Relaxed crystal structures

Zr4PbO2 (P63/mmc), relaxed in r2SCAN:
{"group": "P6_3/mmc", "cell": {"a": 3.254, "c": 25.997}, "sites": [["Zr", "4f", "1/3", "2/3", 0.048], ["Zr", "4f", "2/3", "1/3", 0.154], ["O", "4e", 0, 0, 0.0994], ["Pb", "2c", "1/3", "2/3", 0.25]]}

CaZr2O2 (R-3m), relaxed in r2SCAN:
{"group": "R-3m", "cell": {"a": 3.275, "c": 24.286}, "sites": [["Ca", "3a", 0, 0, 0], ["Zr", "6c", 0, 0, 0.2174], ["O", "6c", 0, 0, 0.3912]]}

NaZr2O2 (R-3m), relaxed in r2SCAN:
{"group": "R-3m", "cell": {"a": 3.257, "c": 24.195}, "sites": [["Na", "3a", 0, 0, 0], ["Zr", "6c", 0, 0, 0.2194], ["O", "6c", 0, 0, 0.3982]]}

Ca3Zr4O4 (P-3m1), relaxed in r2SCAN:
{"group": "P-3m1", "cell": {"a": 3.295, "c": 18.858}, "sites": [["Ca", "1a", 0, 0, 0], ["O", "2d", "1/3", "2/3", 0.0746], ["Ca", "2d", "2/3", "1/3", 0.1489], ["O", "2c", 0, 0, 0.2229], ["Zr", "2d", "1/3", "2/3", 0.2981], ["Zr", "2d", "2/3", "1/3", 0.4308]]}

Zr5As3O (P63/mcm), relaxed in r2SCAN:
{"group": "P6_3/mcm", "cell": {"a": 7.912, "c": 5.674}, "sites": [["Zr", "4d", "1/3", "2/3", 0], ["Zr", "6g", 0.2405, 0, 0.25], ["As", "6g", 0.6037, 0, 0.25], ["O", "2b", 0, 0, 0]]}

Zr5Ge3O (P63/mcm), relaxed in PBEsol:
{"group": "P6_3/mcm", "cell": {"a": 7.939, "c": 5.564}, "sites": [["Zr", "4d", "1/3", "2/3", 0], ["Zr", "6g", 0.2395, 0, 0.25], ["Ge", "6g", 0.599, 0, 0.25], ["O", "2b", 0, 0, 0]]}

Zr5As3O (P63/mcm), relaxed in PBEsol:
{"group": "P6_3/mcm", "cell": {"a": 7.84, "c": 5.617}, "sites": [["Zr", "4d", "1/3", "2/3", 0], ["Zr", "6g", 0.2389, 0, 0.25], ["As", "6g", 0.6018, 0, 0.25], ["O", "2b", 0, 0, 0]]}

LiZr2O3 (P63/mcm), relaxed in r2SCAN:
{"group": "P6_3/mcm", "cell": {"a": 5.318, "c": 10.663}, "sites": [["Zr", "2b", 0, 0, 0], ["Li", "4d", "1/3", "2/3", 0], ["Zr", "6g", 0.6626, 0, 0.25], ["O", "12k", 0.3332, 0, 0.1139]]}

LiZr2O2 (R-3m), relaxed in r2SCAN:
{"group": "R-3m", "cell": {"a": 3.221, "c": 22.673}, "sites": [["Li", "3a", 0, 0, 0], ["Zr", "6c", 0, 0, 0.2231], ["O", "6c", 0, 0, 0.3905]]}
